Relaxed structures from a DFT study of Ta(NMe2)5 adsorbed on bare MgO(100)

They can include metastable forms and reference structures, such as a clean host or a free molecule. Learned potentials proposed many of the starting structures, and made any amorphous part.

A slab (C10H30Mg48N5O48Ta), relaxed in r2SCAN+rVV10 with the first 32 atoms held:
142
Lattice="11.8655 0 0 0 11.8655 0 0 0 28" pbc="T T F"
O 1.464 1.476 5
O 4.431 1.476 5
O 7.397 1.476 5
O 10.364 1.476 5
Mg 2.948 2.96 5.04
Mg 5.915 2.96 5.04
Mg 8.881 2.96 5.04
Mg 11.847 2.96 5.04
O 1.464 4.442 5
O 4.431 4.442 5
O 7.397 4.442 5
O 10.364 4.442 5
Mg 2.948 5.926 5.04
Mg 5.915 5.926 5.04
Mg 8.881 5.926 5.04
Mg 11.847 5.926 5.04
O 1.464 7.408 5
O 4.431 7.408 5
O 7.397 7.408 5
O 10.364 7.408 5
Mg 2.948 8.892 5.04
Mg 5.915 8.892 5.04
Mg 8.881 8.892 5.04
Mg 11.847 8.892 5.04
O 1.464 10.375 5
O 4.431 10.375 5
O 7.397 10.375 5
O 10.364 10.375 5
Mg 2.948 11.859 5.04
Mg 5.915 11.859 5.04
Mg 8.881 11.859 5.04
Mg 11.847 11.859 5.04
Mg 1.464 1.477 7.12
Mg 4.431 1.477 7.12
Mg 7.397 1.476 7.121
Mg 10.363 1.477 7.121
O 2.947 2.96 7.121
O 5.914 2.959 7.118
O 8.882 2.959 7.122
O 11.847 2.959 7.122
Mg 1.465 4.442 7.121
Mg 4.432 4.443 7.12
Mg 7.398 4.442 7.12
Mg 10.364 4.442 7.121
O 2.947 5.927 7.12
O 5.915 5.928 7.121
O 8.882 5.927 7.119
O 11.848 5.927 7.12
Mg 1.465 7.409 7.12
Mg 4.432 7.409 7.121
Mg 7.397 7.409 7.121
Mg 10.364 7.409 7.12
O 2.947 8.892 7.121
O 5.914 8.892 7.122
O 8.881 8.892 7.121
O 11.847 8.892 7.121
Mg 1.464 10.375 7.119
Mg 4.432 10.376 7.12
Mg 7.396 10.376 7.121
Mg 10.364 10.375 7.12
O 2.947 11.857 7.12
O 5.914 11.857 7.121
O 8.881 11.858 7.12
O 11.846 11.858 7.121
O 1.462 1.473 9.239
O 4.429 1.477 9.234
O 7.394 1.473 9.237
O 10.362 1.476 9.245
Mg 2.95 2.96 9.209
Mg 5.914 2.96 9.194
Mg 8.878 2.959 9.209
Mg 11.847 2.96 9.202
O 1.466 4.444 9.244
O 4.434 4.446 9.235
O 7.399 4.443 9.233
O 10.367 4.447 9.239
Mg 2.947 5.927 9.196
Mg 5.918 5.924 9.209
Mg 8.882 5.927 9.195
Mg 11.848 5.926 9.201
O 1.465 7.41 9.243
O 4.429 7.411 9.242
O 7.399 7.41 9.244
O 10.364 7.41 9.243
Mg 2.948 8.893 9.201
Mg 5.914 8.892 9.202
Mg 8.88 8.892 9.201
Mg 11.847 8.892 9.201
O 1.464 10.375 9.243
O 4.429 10.375 9.244
O 7.399 10.374 9.244
O 10.364 10.375 9.243
Mg 2.946 11.858 9.195
Mg 5.91 11.861 9.209
Mg 8.88 11.857 9.197
Mg 11.846 11.859 9.201
H 2.792 2.283 11.503
H 9.046 3.683 11.492
H 8.163 2.129 11.606
H 3.673 3.841 11.591
H 5.366 6.21 11.56
H 6.459 11.643 11.598
H 4.906 0.641 11.805
H 6.919 5.343 11.771
C 8.688 2.895 12.181
C 3.146 3.085 12.177
C 5.726 0.156 12.333
C 6.101 5.836 12.296
H 9.594 2.445 12.617
H 2.235 3.541 12.599
H 6.494 6.732 12.801
H 3.56 5.834 12.938
H 5.339 11.131 12.851
H 8.267 0.162 12.98
H 2.985 0.676 13.226
N 6.367 1.075 13.249
N 3.999 2.542 13.205
N 7.831 3.462 13.193
N 5.462 4.93 13.225
H 8.846 5.327 13.176
Ta 5.916 3.005 13.722
C 4.252 5.548 13.744
C 7.575 0.463 13.78
C 3.305 1.479 13.908
C 8.522 4.54 13.874
H 4.498 6.469 14.293
H 7.326 11.419 14.346
H 8.101 1.148 14.446
H 2.4 1.865 14.399
H 9.425 4.164 14.378
H 3.726 4.875 14.421
H 7.885 5.007 14.626
H 3.939 1.03 14.673
N 5.918 3.021 15.705
H 5.956 0.929 15.927
H 5.876 5.115 15.896
C 5.944 1.831 16.537
C 5.906 4.223 16.519
H 5.063 1.792 17.192
H 6.835 1.821 17.181
H 5.029 4.239 17.182
H 6.801 4.276 17.155

A slab (C10H30Mg48N5O48Ta), relaxed in r2SCAN+rVV10 with the first 32 atoms held:
142
Lattice="11.8655 0 0 0 11.8655 0 0 0 28" pbc="T T F"
O 1.464 1.476 5
O 4.431 1.476 5
O 7.397 1.476 5
O 10.364 1.476 5
Mg 2.948 2.96 5.04
Mg 5.915 2.96 5.04
Mg 8.881 2.96 5.04
Mg 11.847 2.96 5.04
O 1.464 4.442 5
O 4.431 4.442 5
O 7.397 4.442 5
O 10.364 4.442 5
Mg 2.948 5.926 5.04
Mg 5.915 5.926 5.04
Mg 8.881 5.926 5.04
Mg 11.847 5.926 5.04
O 1.464 7.408 5
O 4.431 7.408 5
O 7.397 7.408 5
O 10.364 7.408 5
Mg 2.948 8.892 5.04
Mg 5.915 8.892 5.04
Mg 8.881 8.892 5.04
Mg 11.847 8.892 5.04
O 1.464 10.375 5
O 4.431 10.375 5
O 7.397 10.375 5
O 10.364 10.375 5
Mg 2.948 11.859 5.04
Mg 5.915 11.859 5.04
Mg 8.881 11.859 5.04
Mg 11.847 11.859 5.04
Mg 1.464 1.477 7.12
Mg 4.431 1.476 7.12
Mg 7.397 1.477 7.121
Mg 10.364 1.477 7.121
O 2.948 2.959 7.118
O 5.916 2.959 7.121
O 8.881 2.959 7.122
O 11.845 2.96 7.121
Mg 1.465 4.443 7.12
Mg 4.432 4.442 7.12
Mg 7.397 4.441 7.121
Mg 10.364 4.442 7.121
O 2.948 5.926 7.122
O 5.915 5.926 7.12
O 8.881 5.926 7.121
O 11.846 5.927 7.12
Mg 1.465 7.409 7.121
Mg 4.43 7.408 7.121
Mg 7.398 7.409 7.12
Mg 10.364 7.409 7.12
O 2.948 8.892 7.121
O 5.915 8.891 7.12
O 8.881 8.892 7.121
O 11.846 8.893 7.12
Mg 1.466 10.376 7.121
Mg 4.431 10.375 7.12
Mg 7.398 10.375 7.119
Mg 10.364 10.375 7.12
O 2.947 11.858 7.121
O 5.916 11.858 7.119
O 8.88 11.858 7.121
O 11.846 11.858 7.12
O 1.462 1.479 9.236
O 4.431 1.475 9.233
O 7.398 1.475 9.244
O 10.362 1.474 9.242
Mg 2.948 2.959 9.194
Mg 5.912 2.956 9.209
Mg 8.881 2.959 9.203
Mg 11.849 2.963 9.209
O 1.464 4.444 9.234
O 4.434 4.44 9.236
O 7.399 4.445 9.243
O 10.364 4.444 9.244
Mg 2.948 5.924 9.209
Mg 5.915 5.926 9.196
Mg 8.881 5.926 9.201
Mg 11.845 5.927 9.195
O 1.461 7.412 9.239
O 4.432 7.408 9.244
O 7.398 7.409 9.243
O 10.363 7.41 9.243
Mg 2.948 8.892 9.202
Mg 5.914 8.891 9.2
Mg 8.881 8.892 9.201
Mg 11.847 8.893 9.2
O 1.464 10.376 9.244
O 4.435 10.372 9.238
O 7.398 10.375 9.242
O 10.364 10.375 9.243
Mg 2.948 11.861 9.209
Mg 5.916 11.857 9.194
Mg 8.88 11.858 9.201
Mg 11.846 11.858 9.196
H 2.221 6.073 11.499
H 3.687 11.704 11.486
H 2.118 0.697 11.598
H 11.611 2.367 11.571
H 6.149 3.562 11.584
H 3.789 5.215 11.614
H 5.318 1.99 11.79
H 0.585 3.933 11.789
C 2.891 0.182 12.172
C 3.014 5.729 12.188
C 5.793 2.817 12.318
C 0.108 3.103 12.311
H 3.45 6.643 12.622
H 2.455 11.132 12.604
H 6.697 2.442 12.824
H 11.073 3.478 12.822
H 0.145 0.561 12.952
H 5.753 5.349 12.995
H 5.318 0.055 13.181
N 3.439 1.045 13.19
N 1.028 2.475 13.233
N 4.872 3.432 13.249
N 2.465 4.863 13.202
H 0.587 5.857 13.198
Ta 2.948 2.952 13.723
C 0.43 1.257 13.756
C 5.468 4.643 13.789
C 4.522 0.367 13.876
C 1.383 5.54 13.891
H 11.378 1.49 14.316
H 6.384 4.403 14.348
H 1.118 0.738 14.425
H 1.75 6.447 14.395
H 4.156 11.322 14.375
H 4.778 5.152 14.464
H 4.976 1.008 14.632
H 0.927 4.897 14.645
N 2.936 2.942 15.706
H 0.842 2.895 15.899
H 5.027 2.982 15.928
C 1.735 2.913 16.521
C 4.125 2.954 16.537
H 1.719 2.025 17.168
H 4.166 2.059 17.174
H 1.683 3.796 17.174
H 4.133 3.83 17.2

A slab (C10H30Mg48N5O48Ta), relaxed in r2SCAN+rVV10 with the first 32 atoms held:
142
Lattice="11.8655 0 0 0 11.8655 0 0 0 28" pbc="T T F"
O 1.464 1.476 5
O 4.431 1.476 5
O 7.397 1.476 5
O 10.364 1.476 5
Mg 2.948 2.96 5.04
Mg 5.915 2.96 5.04
Mg 8.881 2.96 5.04
Mg 11.847 2.96 5.04
O 1.464 4.442 5
O 4.431 4.442 5
O 7.397 4.442 5
O 10.364 4.442 5
Mg 2.948 5.926 5.04
Mg 5.915 5.926 5.04
Mg 8.881 5.926 5.04
Mg 11.847 5.926 5.04
O 1.464 7.408 5
O 4.431 7.408 5
O 7.397 7.408 5
O 10.364 7.408 5
Mg 2.948 8.892 5.04
Mg 5.915 8.892 5.04
Mg 8.881 8.892 5.04
Mg 11.847 8.892 5.04
O 1.464 10.375 5
O 4.431 10.375 5
O 7.397 10.375 5
O 10.364 10.375 5
Mg 2.948 11.859 5.04
Mg 5.915 11.859 5.04
Mg 8.881 11.859 5.04
Mg 11.847 11.859 5.04
Mg 1.464 1.477 7.121
Mg 4.431 1.476 7.117
Mg 7.399 1.476 7.121
Mg 10.364 1.476 7.126
O 2.95 2.96 7.118
O 5.913 2.959 7.119
O 8.882 2.958 7.125
O 11.846 2.959 7.124
Mg 1.465 4.442 7.12
Mg 4.431 4.443 7.118
Mg 7.399 4.442 7.121
Mg 10.364 4.441 7.122
O 2.949 5.927 7.119
O 5.914 5.926 7.119
O 8.881 5.926 7.12
O 11.847 5.927 7.12
Mg 1.465 7.409 7.119
Mg 4.431 7.409 7.119
Mg 7.397 7.408 7.119
Mg 10.364 7.409 7.119
O 2.948 8.891 7.119
O 5.913 8.891 7.119
O 8.881 8.891 7.12
O 11.846 8.891 7.12
Mg 1.464 10.376 7.121
Mg 4.431 10.374 7.117
Mg 7.397 10.376 7.12
Mg 10.364 10.377 7.122
O 2.949 11.858 7.119
O 5.913 11.858 7.118
O 8.882 11.859 7.124
O 11.846 11.859 7.125
O 1.471 1.479 9.236
O 4.431 1.476 9.241
O 7.391 1.473 9.236
Mg 2.95 2.961 9.196
Mg 5.912 2.961 9.195
Mg 8.879 2.96 9.214
Mg 11.85 2.96 9.211
O 1.47 4.446 9.231
O 4.432 4.443 9.241
O 7.395 4.446 9.233
O 10.365 4.447 9.244
Mg 2.948 5.926 9.198
Mg 5.915 5.926 9.199
Mg 8.88 5.926 9.199
Mg 11.849 5.928 9.196
O 1.465 7.409 9.242
O 4.431 7.409 9.241
O 7.397 7.409 9.242
O 10.364 7.409 9.243
Mg 2.947 8.892 9.198
Mg 5.914 8.892 9.198
Mg 8.879 8.889 9.197
Mg 11.848 8.892 9.199
O 1.467 10.372 9.233
O 4.43 10.375 9.241
O 7.393 10.371 9.232
O 10.363 10.371 9.244
Mg 2.95 11.857 9.195
Mg 5.913 11.857 9.196
Mg 8.878 11.858 9.211
Mg 11.849 11.858 9.214
O 10.364 1.476 9.258
H 1.149 0.244 11.481
H 7.712 2.712 11.478
H 0.009 4.057 11.506
H 8.859 10.762 11.512
H 9.299 3.504 11.702
H 11.429 11.315 11.709
H 8.101 0.464 11.898
H 0.765 2.489 11.896
C 8.365 3.228 12.203
C 0.498 11.594 12.208
C 0.417 3.433 12.319
C 8.45 11.387 12.323
H 7.845 4.16 12.475
H 1.021 10.663 12.48
H 1.29 3.98 12.706
H 7.576 10.84 12.71
H 10.398 5.108 12.953
H 10.332 9.714 12.972
N 11.282 3.213 13.338
N 9.447 11.611 13.345
N 0.234 0.559 13.355
H 2.18 1.415 13.362
H 6.684 1.54 13.359
N 8.629 2.398 13.351
C 10.771 4.497 13.789
C 9.956 10.329 13.804
Ta 10.364 1.48 13.887
C 1.473 0.896 14.028
C 7.391 2.061 14.024
H 11.569 5.075 14.277
H 9.156 9.753 14.292
H 6.885 2.969 14.384
H 1.977 11.853 14.389
H 9.955 4.367 14.501
H 10.77 10.462 14.518
H 7.574 1.414 14.883
H 1.29 1.545 14.886
N 10.366 1.487 15.868
H 11.58 3.193 16.058
H 9.153 11.647 16.074
C 9.677 0.51 16.691
C 11.056 2.47 16.682
H 8.94 0.998 17.345
H 11.794 1.988 17.339
H 10.351 3.017 17.323
H 10.383 11.836 17.337

A slab (C10H30Mg48N5O48Ta), relaxed in r2SCAN+rVV10 with the first 32 atoms held:
142
Lattice="11.8655 0 0 0 11.8655 0 0 0 28" pbc="T T F"
O 1.464 1.476 5
O 4.431 1.476 5
O 7.397 1.476 5
O 10.364 1.476 5
Mg 2.948 2.96 5.04
Mg 5.915 2.96 5.04
Mg 8.881 2.96 5.04
Mg 11.847 2.96 5.04
O 1.464 4.442 5
O 4.431 4.442 5
O 7.397 4.442 5
O 10.364 4.442 5
Mg 2.948 5.926 5.04
Mg 5.915 5.926 5.04
Mg 8.881 5.926 5.04
Mg 11.847 5.926 5.04
O 1.464 7.408 5
O 4.431 7.408 5
O 7.397 7.408 5
O 10.364 7.408 5
Mg 2.948 8.892 5.04
Mg 5.915 8.892 5.04
Mg 8.881 8.892 5.04
Mg 11.847 8.892 5.04
O 1.464 10.375 5
O 4.431 10.375 5
O 7.397 10.375 5
O 10.364 10.375 5
Mg 2.948 11.859 5.04
Mg 5.915 11.859 5.04
Mg 8.881 11.859 5.04
Mg 11.847 11.859 5.04
Mg 1.465 1.478 7.122
Mg 4.43 1.477 7.12
Mg 7.398 1.475 7.118
Mg 10.364 1.477 7.121
O 2.947 2.961 7.125
O 5.915 2.96 7.119
O 8.88 2.959 7.119
O 11.848 2.96 7.125
Mg 1.465 4.443 7.126
Mg 4.43 4.443 7.121
Mg 7.398 4.443 7.118
Mg 10.365 4.442 7.122
O 2.947 5.926 7.124
O 5.916 5.926 7.119
O 8.88 5.926 7.119
O 11.848 5.925 7.125
Mg 1.465 7.408 7.122
Mg 4.431 7.409 7.12
Mg 7.398 7.41 7.118
Mg 10.365 7.408 7.121
O 2.948 8.893 7.119
O 5.915 8.893 7.119
O 8.88 8.893 7.119
O 11.848 8.893 7.12
Mg 1.465 10.375 7.118
Mg 4.432 10.376 7.118
Mg 7.398 10.375 7.119
Mg 10.364 10.375 7.119
O 2.947 11.858 7.12
O 5.915 11.858 7.119
O 8.88 11.858 7.119
O 11.847 11.858 7.12
O 1.465 1.472 9.243
O 4.434 1.473 9.232
O 7.397 1.476 9.241
O 10.36 1.473 9.236
Mg 2.949 2.959 9.213
Mg 5.917 2.958 9.195
Mg 8.88 2.958 9.198
Mg 11.845 2.958 9.212
O 4.437 4.447 9.237
O 7.398 4.443 9.242
O 10.358 4.439 9.239
Mg 2.951 5.928 9.211
Mg 5.916 5.928 9.197
Mg 8.878 5.927 9.196
Mg 11.847 5.927 9.214
O 1.466 7.414 9.243
O 4.436 7.413 9.234
O 7.398 7.409 9.241
O 10.361 7.413 9.232
Mg 2.95 8.895 9.196
Mg 5.915 8.893 9.199
Mg 8.881 8.892 9.198
Mg 11.846 8.893 9.199
O 1.465 10.376 9.243
O 4.431 10.376 9.242
O 7.398 10.375 9.241
O 10.364 10.375 9.242
Mg 2.949 11.858 9.198
Mg 5.914 11.859 9.198
Mg 8.88 11.858 9.199
Mg 11.846 11.856 9.197
O 1.466 4.443 9.258
H 4.078 3.208 11.428
H 10.776 5.709 11.437
H 0.104 1.815 11.572
H 2.887 7.112 11.572
H 2.505 2.412 11.729
H 0.489 6.502 11.723
H 11.148 3.365 11.901
H 3.71 5.564 11.894
C 3.454 2.707 12.188
C 11.409 6.212 12.19
C 11.506 2.439 12.356
C 3.354 6.489 12.353
H 3.993 1.787 12.467
H 10.873 7.134 12.467
H 10.633 1.874 12.717
H 4.229 7.053 12.71
H 1.541 0.832 13.156
H 5.176 4.424 13.209
H 9.69 4.499 13.23
H 1.453 8.09 13.164
N 3.232 3.571 13.32
N 11.635 5.354 13.326
N 0.586 2.714 13.413
N 2.415 6.21 13.415
C 1.104 1.464 13.943
C 4.497 3.933 13.925
Ta 1.501 4.462 13.911
C 10.372 4.996 13.939
C 1.897 7.459 13.949
H 5.017 3.039 14.298
H 9.854 5.893 14.308
H 0.297 0.882 14.412
H 2.706 8.043 14.411
H 1.875 1.646 14.694
H 1.132 7.275 14.705
H 10.521 4.321 14.783
H 4.353 4.615 14.764
N 1.505 4.46 15.894
H 0.075 2.932 16.095
H 2.936 5.988 16.092
C 0.68 3.593 16.715
C 2.336 5.324 16.713
H 3.016 4.734 17.344
H 1.3 2.97 17.375
H 0.005 4.18 17.353
H 1.721 5.943 17.38

A slab (C10H30Mg48N5O48Ta), relaxed in r2SCAN+rVV10 with the first 32 atoms held:
142
Lattice="11.8655 0 0 0 11.8655 0 0 0 28" pbc="T T F"
O 1.464 1.476 5
O 4.431 1.476 5
O 7.397 1.476 5
O 10.364 1.476 5
Mg 2.948 2.96 5.04
Mg 5.915 2.96 5.04
Mg 8.881 2.96 5.04
Mg 11.847 2.96 5.04
O 1.464 4.442 5
O 4.431 4.442 5
O 7.397 4.442 5
O 10.364 4.442 5
Mg 2.948 5.926 5.04
Mg 5.915 5.926 5.04
Mg 8.881 5.926 5.04
Mg 11.847 5.926 5.04
O 1.464 7.408 5
O 4.431 7.408 5
O 7.397 7.408 5
O 10.364 7.408 5
Mg 2.948 8.892 5.04
Mg 5.915 8.892 5.04
Mg 8.881 8.892 5.04
Mg 11.847 8.892 5.04
O 1.464 10.375 5
O 4.431 10.375 5
O 7.397 10.375 5
O 10.364 10.375 5
Mg 2.948 11.859 5.04
Mg 5.915 11.859 5.04
Mg 8.881 11.859 5.04
Mg 11.847 11.859 5.04
Mg 7.406 1.465 7.037
Mg 1.462 1.476 7.109
Mg 4.446 1.46 7.141
O 2.949 2.96 7.11
O 11.843 2.958 7.12
Mg 1.457 4.445 7.112
Mg 4.425 4.448 7.11
Mg 7.412 4.427 7.146
Mg 10.352 4.429 7.136
O 2.943 5.93 7.109
O 5.914 5.923 7.11
O 8.879 5.923 7.117
O 11.848 5.926 7.113
Mg 1.465 7.41 7.11
Mg 4.426 7.414 7.109
Mg 7.397 7.411 7.107
Mg 10.368 7.405 7.111
O 2.949 8.893 7.116
O 5.91 8.893 7.113
O 8.881 8.892 7.11
O 11.853 8.887 7.108
Mg 1.469 10.373 7.111
Mg 4.445 10.39 7.136
Mg 7.389 10.401 7.149
Mg 10.362 10.38 7.118
O 2.952 11.859 7.12
O 11.851 11.859 7.109
O 5.938 0.024 7.155
O 8.857 0.016 7.166
Mg 10.34 1.478 7.159
O 5.943 2.933 7.155
O 8.85 2.93 7.168
O 1.467 1.477 9.234
O 4.435 1.495 9.221
O 10.367 1.453 9.231
Mg 2.93 2.965 9.173
Mg 5.854 2.995 9.219
Mg 11.851 2.959 9.198
O 1.465 4.443 9.234
O 7.383 4.446 9.232
O 4.41 4.463 9.198
O 10.383 4.467 9.219
Mg 2.942 5.931 9.185
Mg 5.908 5.943 9.172
Mg 8.882 5.934 9.192
Mg 11.848 5.929 9.189
O 1.466 7.408 9.233
O 4.43 7.408 9.232
O 7.395 7.411 9.23
O 10.365 7.409 9.23
Mg 2.945 8.891 9.196
Mg 5.908 8.885 9.179
Mg 8.888 8.875 9.171
Mg 11.857 8.887 9.18
O 1.469 10.375 9.233
O 4.412 10.356 9.242
O 7.385 10.379 9.2
O 10.403 10.351 9.191
Mg 2.942 11.86 9.196
Mg 11.864 11.851 9.174
Mg 8.96 11.781 9.373
Mg 8.937 3.013 9.47
Mg 5.868 11.79 9.484
O 7.363 1.498 9.93
H 6.306 3.956 11.066
H 7.907 9.678 11.152
H 9.685 9.539 11.303
H 10.901 1.916 11.473
H 4.65 3.417 11.524
H 4.364 1.395 11.594
H 11.048 3.679 11.581
H 9.377 5.048 11.624
H 3.787 11.588 11.595
N 9.07 2.959 11.731
C 8.772 9.972 11.739
N 8.907 11.429 11.798
H 11.034 11.472 11.785
C 5.652 3.677 11.897
H 5.154 9.783 11.882
N 5.87 11.782 11.892
Ta 7.59 1.276 12.007
C 10.509 2.799 11.969
C 4.505 0.425 12.056
H 7.748 4.59 12.143
C 8.793 4.317 12.209
H 5.522 4.601 12.481
C 5.795 10.448 12.486
C 10.196 11.608 12.486
H 6.756 9.975 12.607
N 6.238 2.631 12.698
H 8.695 9.534 12.745
H 10.285 0.712 12.956
H 10.75 2.746 13.043
H 4.223 0.476 13.116
H 9.114 4.46 13.252
H 10.321 10.854 13.272
H 5.333 10.496 13.484
H 4.448 2.611 13.813
N 8.067 1.095 13.986
C 5.534 2.6 13.969
H 7.968 10.861 14.111
H 8.176 3.151 14.402
H 5.793 1.713 14.54
H 5.777 3.492 14.563
C 8.148 11.728 14.74
C 8.385 2.195 14.872
H 9.447 2.174 15.16
H 9.127 11.61 15.229
H 7.394 11.72 15.543
H 7.807 2.137 15.806

The free adsorbate (C10H30N5Ta), relaxed in r2SCAN+rVV10:
46
C10H30N5Ta
Ta 0 0 0.051
C 2.661 1.495 -0.097
N 1.839 0.45 -0.669
C 2.469 -0.123 -1.836
H 2.9 2.288 -0.822
H 2.163 1.965 0.752
H 3.619 1.084 0.255
H 1.879 -0.954 -2.223
H 3.478 -0.494 -1.605
H 2.581 0.618 -2.644
C -1.672 2.488 0.288
N -0.455 1.96 -0.308
C 0.062 2.903 -1.273
H -1.473 3.441 0.799
H -2.085 1.792 1.02
H -2.446 2.681 -0.469
H 0.909 2.48 -1.808
H 0.382 3.841 -0.794
H -0.707 3.177 -2.013
C -0.066 -2.922 -1.228
N 0.455 -1.965 -0.279
C 1.672 -2.484 0.322
H -0.914 -2.507 -1.767
H -0.385 -3.852 -0.734
H 0.7 -3.208 -1.966
H 1.474 -3.428 0.849
H 2.089 -1.776 1.04
H 2.444 -2.691 -0.434
C 0.218 1.197 2.854
N 0.003 0.015 2.037
C -0.211 -1.154 2.873
H 0.331 2.083 2.232
H 1.119 1.087 3.474
H -0.629 1.36 3.535
H -1.111 -1.035 3.492
H -0.325 -2.049 2.265
H 0.637 -1.307 3.555
C -2.473 0.094 -1.831
N -1.84 -0.459 -0.656
C -2.661 -1.495 -0.065
H -1.886 0.922 -2.232
H -2.583 -0.659 -2.628
H -3.483 0.465 -1.605
H -3.619 -1.078 0.281
H -2.901 -2.3 -0.777
H -2.162 -1.95 0.791
